Relaxed structures: C2/c Y2GeO5(10-1) on I41/a ZrGeO4(112)

1 cell of Y2GeO5(10-1) on 2 of ZrGeO4(112), with [010] along [1-10]; the film is strained by +1.2% and −2.2% in the plane and +0.7% along its normal. The learned potential PET-MAD placed the film on the substrate, for up to three pairs of terminations. DFT then relaxed up to 6 Å on each side of the interface, with the rest of the substrate held and the rest of the film rigid, and the same atoms of each slab alone.

The interface (44 Ge, 192 O, 32 Y and 28 Zr atoms), relaxed in r2SCAN+rVV10:
296
Lattice="0 6.8852 0 -12.6004 0 0 0 0 53.76" pbc="T T F"
O -9.819 5.825 6.777
O -3.519 5.825 6.777
O -7.803 3.3 7.044
O -1.503 3.3 7.044
O -10.036 1.797 7.231
O -3.736 1.797 7.231
O -7.324 0.251 7.396
O -1.024 0.251 7.396
O -12.087 4.761 7.74
O -5.787 4.761 7.74
Ge -8.235 1.778 7.77
Ge -1.935 1.778 7.77
Zr -8.232 5.178 7.818
Zr -1.932 5.178 7.818
Zr -11.195 6.76 7.891
Zr -4.895 6.76 7.891
Ge -11.136 3.248 7.978
Ge -4.836 3.248 7.978
O -12 1.878 8.628
O -5.7 1.878 8.628
O -9.773 3.955 8.802
O -3.472 3.955 8.802
O -9.481 6.642 9.062
O -3.181 6.642 9.062
O -8.103 2.036 9.565
O -1.803 2.036 9.565
O -7.799 4.833 9.938
O -1.499 4.833 9.938
O -12.029 6.582 9.919
O -5.729 6.582 9.919
O -11.67 3.618 10.556
O -5.37 3.618 10.556
Zr -6.305 1.692 10.717
Zr -0.005 1.692 10.717
Ge -9.42 0.02 10.793
Ge -3.12 0.02 10.793
Zr -9.394 3.439 10.785
Zr -3.094 3.439 10.785
Ge -12.575 5.118 10.762
Ge -6.274 5.118 10.762
O -10.358 1.506 10.961
O -4.058 1.506 10.961
O -7.856 0.342 11.55
O -1.556 0.342 11.55
O -9.948 5.379 11.514
O -3.648 5.379 11.514
O -7.617 3.117 11.897
O -1.317 3.117 11.897
O -12.457 5.487 12.492
O -6.156 5.487 12.492
O -12.227 1.398 12.843
O -5.927 1.398 12.843
O -10.124 3.233 12.89
O -3.824 3.233 12.89
O -9.771 0.21 13.431
O -3.471 0.21 13.431
Zr -7.524 0 13.635
Zr -1.224 0 13.635
Ge -10.675 1.721 13.635
Ge -4.374 1.721 13.635
Ge -7.524 3.443 13.635
Ge -1.224 3.443 13.635
Zr -10.675 5.164 13.635
Zr -4.374 5.164 13.635
O -8.428 4.954 13.838
O -2.128 4.954 13.838
O -8.075 1.931 14.379
O -1.774 1.931 14.379
O -12.272 3.766 14.426
O -5.972 3.766 14.426
O -12.043 6.562 14.778
O -5.742 6.562 14.778
O -10.575 2.045 15.375
O -4.275 2.045 15.375
O -10.346 4.841 15.726
O -4.046 4.841 15.726
O -8.243 6.675 15.773
O -1.943 6.675 15.773
O -7.89 3.652 16.314
O -1.59 3.652 16.314
Ge -11.944 0 16.518
Ge -5.643 0 16.518
Zr -8.793 1.721 16.518
Zr -2.493 1.721 16.518
Zr -11.944 3.443 16.518
Zr -5.643 3.443 16.518
Ge -8.793 5.164 16.518
Ge -2.493 5.164 16.518
O -6.547 1.512 16.721
O -0.247 1.512 16.721
O -10.391 0.323 17.309
O -4.091 0.323 17.309
O -12.494 5.374 17.263
O -6.194 5.374 17.263
O -10.162 3.119 17.661
O -3.861 3.119 17.661
O -8.694 5.487 18.258
O -2.394 5.487 18.258
O -8.465 1.398 18.609
O -2.165 1.398 18.609
O -6.362 3.233 18.656
O -0.062 3.233 18.656
O -12.309 0.21 19.197
O -6.009 0.21 19.197
Zr -10.062 0 19.401
Zr -3.762 0 19.401
Ge -6.912 1.721 19.401
Ge -0.612 1.721 19.401
Ge -10.062 3.443 19.401
Ge -3.762 3.443 19.401
Zr -6.912 5.164 19.401
Zr -0.612 5.164 19.401
O -10.966 4.954 19.605
O -4.666 4.954 19.605
O -10.613 1.931 20.146
O -4.312 1.931 20.146
O -8.51 3.766 20.193
O -2.209 3.766 20.193
O -8.28 6.562 20.544
O -1.98 6.562 20.544
O -6.82 2.05 21.142
O -0.51 2.029 21.141
O -0.288 4.831 21.474
O -6.606 4.856 21.482
O -10.776 6.661 21.545
O -4.503 6.682 21.515
O -10.411 3.652 22.078
O -4.111 3.659 22.066
Ge -5.04 5.158 22.228
Ge -8.149 0.038 22.266
Ge -1.805 0.023 22.281
Zr -11.32 1.696 22.305
Zr -5.029 1.727 22.286
Zr -1.874 3.414 22.268
Zr -8.17 3.45 22.307
Ge -11.342 5.147 22.264
O -9.076 1.523 22.495
O -2.765 1.505 22.461
O -2.41 5.386 23.002
O -0.274 0.311 23.097
O -6.632 0.361 23.09
O -8.76 5.448 23.052
O -0.086 3.126 23.4
O -6.364 3.203 23.429
O -11.302 5.354 24.023
O -4.939 5.488 23.952
O -4.656 1.385 24.336
O -10.952 1.312 24.388
O -8.89 3.258 24.435
O -2.58 3.2 24.472
O -2.137 0.253 24.933
Zr -3.128 5.204 25.006
Ge -12.512 3.595 25.091
Zr -9.444 5.25 25.085
Zr -6.205 0.027 25.209
O -8.481 0.281 25.16
Ge -3.139 1.679 25.188
Ge -9.461 1.772 25.216
Ge -6.197 3.586 25.183
Zr -12.555 0.033 25.382
O -7.217 5.037 25.396
O -0.951 4.973 25.481
O -6.735 2.042 25.821
O -0.426 2.085 25.876
O -10.943 3.718 25.938
O -4.65 3.894 26
O -4.288 6.489 26.15
O -10.777 6.33 26.285
O -3.234 1.779 26.983
O -9.515 2.036 26.974
O -6.241 0.031 27.421
O -0.59 6.875 27.557
Ge -4.494 0.538 27.763
Ge -10.857 3.164 27.793
Y -7.476 1.787 27.908
Y -1.107 2.182 27.945
O -6.898 3.875 27.967
O -12.428 4.047 28.11
Y -4.815 4.138 28.434
O -9.797 4.328 28.545
Y -11.1 6.262 28.466
O -11.406 1.755 28.79
O -3.712 6.213 28.756
O -5.085 1.866 28.852
O -2.571 3.759 29.146
O -8.91 6.815 29.087
Y -1.61 5.908 29.514
Y -7.901 4.685 29.676
O -1.547 1.321 29.978
O -7.84 2.329 30.096
O -12.195 6.263 30.433
O -5.785 4.25 30.474
Ge -8.541 0.784 30.575
Ge -2.24 2.833 30.616
Y -11.976 1.712 31.053
Y -5.675 1.857 31.063
O -7.09 6.844 31.093
O -0.807 3.518 31.297
O -9.882 0.982 31.602
O -3.583 2.532 31.601
O -2.082 5.875 31.899
O -8.354 4.623 31.98
O -11.046 3.526 32.223
O -4.787 0.087 32.322
Y -6.197 5.176 32.478
Y -12.506 5.286 32.481
O -12.205 0.74 32.98
O -5.913 2.841 32.976
Ge -9.638 4.149 33.04
Ge -3.334 6.301 33.039
Y -10.077 0.938 33.796
Y -3.781 2.617 33.787
O -4.025 4.903 33.869
O -10.345 5.547 33.873
O -2.884 0.558 34.277
O -9.185 2.996 34.27
O -7.937 0.576 34.368
O -1.637 3.018 34.364
Y -7.046 2.634 34.845
O -6.78 4.912 34.771
O -0.497 5.56 34.776
Y -0.743 0.961 34.855
Ge -1.192 4.162 35.603
Ge -7.489 6.311 35.601
O -11.211 0.74 35.665
O -4.919 2.833 35.662
Y -4.623 5.171 36.161
Y -10.93 5.284 36.163
O -6.075 0.02 36.411
O -12.373 3.497 36.366
O -2.47 4.597 36.685
O -8.788 5.921 36.672
O -1.033 1.1 37.105
O -7.352 2.422 37.09
O -3.746 0.116 37.363
O -10.049 3.524 37.413
Y -11.491 1.733 37.614
Y -5.2 1.843 37.616
O -4.899 4.183 38.115
O -11.207 6.283 38.111
Ge -2.332 0.706 38.175
Ge -8.628 2.858 38.175
Y -2.771 4.381 38.931
Y -9.075 6.06 38.923
O -9.319 1.46 39.004
O -3.039 2.104 39.009
O -8.178 4.001 39.413
O -1.879 6.439 39.405
O -0.631 4.019 39.503
O -6.931 6.461 39.5
O -12.074 1.469 39.907
O -5.791 2.117 39.911
Y -6.037 4.404 39.99
Y -12.34 6.076 39.98
Ge -6.486 0.72 40.739
Ge -0.183 2.868 40.737
O -3.905 4.182 40.8
O -10.213 6.275 40.797
Y -9.917 1.729 41.297
Y -3.624 1.842 41.298
O -5.067 0.054 41.501
O -11.37 3.463 41.547
O -1.467 2.464 41.828
O -7.756 1.107 41.852
O -6.295 4.513 42.203
O -0.004 5.924 42.193
O -2.733 0.082 42.538
O -9.029 3.504 42.499
Y -4.162 5.175 42.732
Y -10.466 5.269 42.726
O -10.214 0.805 43.291
O -3.932 2.754 43.288
Ge -7.593 4.12 43.257
Ge -1.294 6.313 43.262
O -1.999 4.862 43.993
O -8.295 5.563 44.005
Y -8.03 0.948 44.148
Y -1.739 2.582 44.132
O -0.86 0.521 44.55
O -7.172 3.017 44.541
O -4.795 4.962 44.895
O -11.101 5.481 44.888
Y -11.266 0.871 45.148
O -12.3 2.9 45.121
O -5.993 0.654 45.159
Y -4.974 2.689 45.152
O -9.259 0.514 45.932
O -2.958 3.023 45.921
Ge -11.794 4.304 46.072
Ge -5.489 6.122 46.095
Y -2.547 5.117 46.201
Y -8.849 5.305 46.204
O -0.503 5.124 46.838
O -6.804 5.287 46.839
O -10.345 3.925 46.945
O -4.042 6.473 46.981

The strained slab of C2/c Y2GeO5(10-1) alone (16 Ge, 80 O and 32 Y atoms), relaxed in r2SCAN+rVV10:
128
Lattice="0 6.8852 0 -12.6004 0 0 0 0 33.6" pbc="T T F"
O -5.773 0.513 6.745
O -9.307 1.915 6.85
O -12.074 3.091 6.772
O -3.004 1.678 6.851
Y -0.963 1.679 7.46
Y -7.267 1.906 7.461
Ge -4.325 0.883 7.623
Ge -10.623 2.699 7.638
O -6.855 3.993 7.772
O -0.556 6.476 7.767
Y -4.847 4.334 8.541
Y -11.152 6.119 8.542
O -10.114 4.096 8.599
O -3.821 6.364 8.576
O -11.305 1.503 8.801
O -5.008 2.066 8.799
O -2.654 3.991 9.144
O -8.957 6.476 9.135
Y -1.776 6.048 9.548
Y -8.07 4.423 9.558
O -1.514 1.439 9.672
O -7.813 2.141 9.679
Ge -8.523 0.693 10.413
Ge -2.223 2.882 10.418
O -5.888 4.25 10.404
O -12.197 6.203 10.403
Y -11.951 1.732 10.959
Y -5.654 1.836 10.954
O -7.081 0.047 11.146
O -0.785 3.511 11.17
O -9.811 1.077 11.486
O -3.515 2.486 11.48
O -2.05 5.911 11.842
O -8.347 4.548 11.857
O -11.048 3.527 12.146
O -4.749 0.048 12.163
Y -6.19 5.171 12.386
Y -12.5 5.281 12.389
O -12.199 0.736 12.888
O -5.907 2.836 12.884
Ge -9.632 4.144 12.948
Ge -3.327 6.296 12.948
Y -10.071 0.934 13.704
Y -3.775 2.612 13.695
O -4.018 4.898 13.777
O -10.339 5.542 13.782
O -2.878 0.553 14.185
O -9.179 2.991 14.178
O -7.931 0.572 14.276
O -1.631 3.014 14.273
O -6.773 4.907 14.679
O -0.491 5.555 14.684
Y -0.736 0.957 14.763
Y -7.04 2.629 14.753
Ge -1.186 4.157 15.511
Ge -7.483 6.306 15.509
O -11.205 0.735 15.573
O -4.913 2.828 15.57
Y -4.617 5.167 16.069
Y -10.924 5.28 16.071
O -6.069 0.016 16.319
O -12.367 3.492 16.274
O -2.464 4.593 16.594
O -8.782 5.916 16.58
O -1.027 1.095 17.014
O -7.346 2.418 16.998
O -3.74 0.111 17.271
O -10.042 3.519 17.322
Y -11.484 1.729 17.522
Y -5.194 1.839 17.524
O -4.893 4.178 18.023
O -11.201 6.279 18.02
Ge -2.326 0.702 18.084
Ge -8.621 2.854 18.083
Y -2.765 4.376 18.84
Y -9.069 6.055 18.831
O -9.312 1.456 18.912
O -3.033 2.1 18.917
O -8.172 3.996 19.321
O -1.873 6.434 19.313
O -0.625 4.014 19.411
O -6.925 6.456 19.408
O -12.068 1.464 19.815
O -5.785 2.113 19.819
Y -6.03 4.399 19.898
Y -12.334 6.072 19.889
Ge -6.48 0.715 20.647
Ge -0.177 2.864 20.645
O -3.898 4.178 20.708
O -10.207 6.271 20.705
Y -9.911 1.724 21.205
Y -3.617 1.837 21.207
O -5.061 0.049 21.41
O -11.363 3.458 21.455
O -1.461 2.459 21.736
O -7.75 1.103 21.76
O -6.289 4.508 22.111
O -12.598 5.919 22.101
O -2.727 0.077 22.446
O -9.022 3.5 22.407
Y -4.156 5.171 22.64
Y -10.46 5.265 22.634
O -10.208 0.801 23.199
O -3.925 2.749 23.196
Ge -7.587 4.115 23.165
Ge -1.288 6.308 23.17
O -1.992 4.858 23.901
O -8.289 5.558 23.913
Y -1.732 2.578 24.04
Y -8.024 0.944 24.056
O -7.166 3.012 24.449
O -0.854 0.516 24.458
O -4.788 4.957 24.803
O -11.095 5.476 24.796
O -12.294 2.895 25.029
O -5.987 0.649 25.067
Y -11.26 0.867 25.056
Y -4.968 2.684 25.06
O -9.253 0.509 25.84
O -2.952 3.018 25.829
Ge -11.787 4.299 25.98
Ge -5.483 6.117 26.004
Y -2.541 5.112 26.109
Y -8.843 5.301 26.112
O -0.497 5.119 26.746
O -6.798 5.282 26.747
O -10.338 3.921 26.853
O -4.035 6.468 26.889
